Relaxed structures from a DFT study of gaseous Ir(allyl)(CO); name: (allyl)(carbonyl)iridium

They can include metastable forms and fragments. An ion may have rearranged or come apart. Learned potentials proposed many of the starting structures.

The neutral form of Ir(allyl)(CO) (4 C, 5 H, 1 Ir and 1 O atoms, singlet), relaxed in ωB97X-D3(BJ):
11
pbc="F F F"
Ir -1.024 -0.247 0.459
C 0.358 0.444 -0.888
C 1.063 0.064 0.314
C 0.91 -1.263 0.741
H 0.34 1.498 -1.143
H 0.389 -0.22 -1.751
H 1.483 0.818 0.972
H 1.27 -1.548 1.724
H 0.837 -2.065 0.009
C -2.422 0.878 -0.043
O -3.204 1.639 -0.394

The cation of Ir(allyl)(CO) (4 C, 5 H, 1 Ir and 1 O atoms, charge +1, doublet), relaxed in ωB97X-D3(BJ):
11
pbc="F F F"
Ir -0.965 -0.112 0.532
C 0.447 0.574 -0.819
C 1.188 0.019 0.292
C 0.926 -1.302 0.628
H 0.497 1.644 -0.991
H 0.341 -0.024 -1.724
H 1.682 0.679 1
H 1.274 -1.706 1.572
H 0.676 -2.028 -0.145
C -2.586 0.839 0.009
O -3.48 1.416 -0.354

The anion of Ir(allyl)(CO) (4 C, 5 H, 1 Ir and 1 O atoms, charge -1, doublet), relaxed in ωB97X-D3(BJ):
11
pbc="F F F"
Ir -0.688 0.872 -0.254
C 0.857 0.657 1.32
C 0.421 -0.602 0.803
C 0.52 -0.869 -0.593
H 0.677 0.872 2.369
H 1.752 1.119 0.906
H -0.184 -1.255 1.426
H 0.069 -1.785 -0.964
H 1.396 -0.542 -1.152
C -1.985 0.831 -1.532
O -2.835 0.701 -2.329
